Relaxed surfaces of TaAlMn (Cmcm)

Miller indices refer to the conventional cell with roughly a = 5.0 Å, b = 8.6 Å, c = 8.1 Å. A slab's termination, or an adsorbate's site, needn't be the most stable one. Unless it was free, the lattice is the bulk crystal's, which may come from another functional.

A (201) slab (40 Al, 40 Mn and 40 Ta atoms, net moment 0.3 μB), relaxed in r2SCAN with the first 42 atoms held:
120
Lattice="9.6231 0 0 1.633 15.5743 0 0 0 26.896" pbc="T T F"
Ta 6.554 4.948 11.502
Ta 2.559 12.735 11.502
Al 0 0 11.657
Al 5.628 7.787 11.657
Ta 8.697 2.839 11.813
Ta 4.702 10.626 11.813
Al 8.088 7.292 12.238
Al 4.093 15.079 12.238
Mn 5.882 2.196 12.264
Mn 3.884 6.089 12.265
Mn 1.887 9.983 12.264
Mn 9.512 13.877 12.265
Ta 1.712 4.193 12.719
Ta 7.34 11.98 12.719
Al 3.483 1.787 12.854
Al 9.111 9.574 12.854
Ta 1.26 7.169 12.989
Ta 6.888 14.956 12.989
Mn 1.084 1.378 13.445
Mn 8.71 5.272 13.443
Mn 6.713 9.165 13.445
Mn 4.715 13.059 13.443
Al 4.506 4.07 13.47
Al 10.135 11.857 13.47
Ta 7.893 0.735 13.896
Ta 3.898 8.522 13.896
Al 6.967 3.574 14.051
Al 2.972 11.361 14.051
Ta 6.04 6.413 14.207
Ta 2.045 14.2 14.207
Al 9.427 3.079 14.633
Al 5.432 10.866 14.633
Mn 5.223 1.876 14.659
Mn 3.226 5.77 14.658
Mn 1.228 9.664 14.659
Mn 8.854 13.558 14.658
Ta 8.679 7.767 15.113
Ta 4.684 15.554 15.113
Al 0.827 5.361 15.248
Al 6.455 13.148 15.248
Ta 2.598 2.956 15.384
Ta 8.226 10.743 15.384
Mn 5.238 7.066 7.443
Mn 10.835 14.858 7.446
Al 3.832 0.122 7.475
Al 4.679 2.49 8.056
Al 10.337 10.221 8.073
Ta 3.189 5.032 8.23
Ta 8.83 12.753 8.223
Mn 2.204 1.87 8.386
Mn 7.919 9.418 8.359
Ta 6.564 0.009 8.455
Mn 10.029 6.212 8.502
Ta 2.68 7.886 8.493
Al 5.853 4.729 8.619
Mn 6.155 13.669 8.565
Al 1.867 12.521 8.664
Al 8.254 4.21 9.22
Al 4.269 11.972 9.241
Ta 9.104 1.33 9.311
Ta 5.134 9.083 9.303
Ta 3.371 14.843 9.487
Ta 7.296 6.982 9.568
Mn 6.527 2.475 9.787
Al 1.11 3.751 9.787
Mn 2.524 10.266 9.809
Al 6.778 11.474 9.77
Mn 10.157 14.221 9.849
Mn 4.525 6.416 9.858
Ta 10.013 8.398 10.344
Ta 4.381 0.592 10.362
Al 2.097 6.022 10.529
Al 7.747 13.775 10.541
Ta 3.895 3.626 10.623
Ta 9.564 11.41 10.635
Mn 1.768 1.689 10.973
Mn 9.325 5.587 11.019
Mn 7.407 9.46 10.962
Mn 5.348 13.355 11.026
Al 7.15 0.49 11.143
Al 3.164 8.283 11.165
Al 1.878 7.649 15.792
Al 7.489 15.429 15.762
Mn 0.464 1.092 15.881
Mn 8.064 4.886 15.941
Mn 6.097 8.864 15.882
Mn 4.05 12.72 15.92
Ta 5.223 4.325 16.263
Ta 10.852 12.134 16.29
Al 4.351 7.153 16.358
Al 9.95 14.981 16.377
Ta 7.377 2.188 16.554
Ta 3.402 9.966 16.55
Mn 4.624 1.509 17.129
Mn 2.57 5.475 17.064
Al 6.781 6.599 17.093
Mn 10.261 9.31 17.139
Mn 8.179 13.261 17.072
Al 2.737 14.459 17.085
Ta 0.477 3.561 17.341
Ta 5.998 11.317 17.427
Ta 9.681 6.533 17.602
Ta 5.641 14.353 17.581
Al 2.206 1.153 17.692
Al 7.854 8.907 17.674
Al 3.184 3.403 18.251
Mn 5.329 8.426 18.315
Al 8.786 11.187 18.254
Ta 6.483 0.117 18.418
Mn 9.157 0.905 18.377
Ta 2.635 7.901 18.461
Mn 3.623 12.536 18.517
Mn 7.756 4.536 18.556
Ta 4.56 5.677 18.666
Ta 10.109 13.522 18.672
Al 5.72 3.002 18.857
Al 1.704 10.836 18.854
Al 4.18 10.222 19.425
Mn 1.656 5.316 19.463
Mn 7.266 13.122 19.473

A (023) slab (40 Al, 40 Mn and 40 Ta atoms), relaxed in r2SCAN with the first 48 atoms held:
120
Lattice="10.0146 0 0 2.417 15.4721 0 0 0 25.9037" pbc="T T F"
Al 2.503 5.636 11.009
Al 7.511 5.636 11.009
Al 5.007 2.167 11.258
Al 10.015 2.167 11.258
Al 4.921 14.169 11.506
Al 9.928 14.169 11.506
Ta 2.445 10.285 12.082
Ta 7.452 10.285 12.082
Mn 1.226 7.576 12.219
Mn 3.732 7.576 12.219
Mn 6.234 7.576 12.219
Mn 8.739 7.576 12.219
Ta 2.505 3.115 12.434
Ta 7.512 3.115 12.434
Ta 4.977 4.931 12.397
Ta 9.985 4.931 12.397
Al 4.95 11.759 12.416
Al 9.957 11.759 12.416
Mn 1.248 0.47 12.612
Mn 3.75 0.47 12.612
Mn 6.256 0.47 12.612
Mn 8.758 0.47 12.612
Ta 2.447 13.233 12.75
Ta 7.454 13.233 12.75
Al 4.978 9.349 13.325
Al 9.985 9.349 13.325
Al 2.475 5.88 13.574
Al 7.482 5.88 13.574
Al 4.979 2.41 13.822
Al 9.986 2.41 13.822
Ta 4.92 13.998 14.397
Ta 9.927 13.998 14.397
Mn 3.701 11.289 14.535
Mn 6.207 11.289 14.535
Mn 8.708 11.289 14.535
Mn 11.214 11.289 14.535
Al 0 0 14.731
Al 5.007 0 14.731
Ta 2.445 8.644 14.713
Ta 7.452 8.644 14.713
Ta 4.98 6.828 14.75
Ta 9.987 6.828 14.75
Mn 1.218 4.183 14.928
Mn 3.723 4.183 14.928
Mn 6.225 4.183 14.928
Mn 8.731 4.183 14.928
Ta 2.505 1.474 15.066
Ta 7.512 1.474 15.066
Mn 1.289 0.114 7.486
Mn 3.744 0.131 7.473
Mn 6.297 0.114 7.486
Mn 8.751 0.131 7.473
Al 5.031 4.557 7.626
Al 10.038 4.557 7.626
Ta 2.541 2.951 7.757
Ta 7.548 2.951 7.757
Mn 3.705 8.442 7.9
Mn 6.186 8.417 7.926
Mn 8.713 8.442 7.9
Mn 11.193 8.417 7.926
Ta 2.429 12.995 8.016
Ta 7.436 12.995 8.016
Ta 4.928 11.118 8.098
Ta 9.935 11.118 8.098
Ta 2.544 5.772 8.304
Ta 7.551 5.772 8.304
Al 5.036 1.967 8.652
Al 10.044 1.967 8.652
Al 4.944 13.865 8.878
Al 9.951 13.865 8.878
Al 2.428 10.445 9.093
Al 7.435 10.445 9.093
Ta 4.986 6.55 9.761
Ta 9.993 6.55 9.761
Mn 1.233 3.895 9.873
Mn 3.774 3.891 9.856
Mn 6.241 3.895 9.873
Mn 8.781 3.891 9.856
Ta 2.506 1.223 10.053
Ta 7.513 1.223 10.053
Al 2.473 8.063 10.102
Al 7.48 8.063 10.102
Ta 2.443 14.825 10.132
Ta 7.451 14.825 10.132
Mn 3.691 12.199 10.318
Mn 6.231 12.221 10.34
Mn 8.699 12.199 10.318
Mn 11.239 12.221 10.34
Ta 4.963 9.562 10.427
Ta 9.97 9.562 10.427
Al 2.442 13.066 15.615
Al 7.449 13.066 15.615
Al 4.954 9.575 15.865
Al 9.962 9.575 15.865
Al 2.456 6.136 16.154
Al 7.464 6.136 16.154
Ta 4.979 2.246 16.623
Ta 9.987 2.246 16.623
Ta 2.474 10.538 16.939
Ta 7.481 10.538 16.939
Ta 4.922 12.388 16.868
Ta 9.93 12.388 16.868
Mn 3.636 14.973 16.942
Mn 6.186 14.967 16.929
Mn 8.643 14.973 16.942
Mn 11.194 14.967 16.929
Ta 4.966 5.092 16.986
Ta 9.973 5.092 16.986
Al 2.472 3.685 17.145
Al 7.479 3.685 17.145
Mn 3.787 7.899 17.388
Mn 8.794 7.899 17.388
Mn 6.198 7.953 17.367
Mn 11.205 7.953 17.367
Al 2.504 1.349 17.945
Al 7.512 1.349 17.945
Al 2.401 12.961 18.176
Al 7.409 12.961 18.176
Al 4.979 10.109 18.37
Al 9.986 10.109 18.37
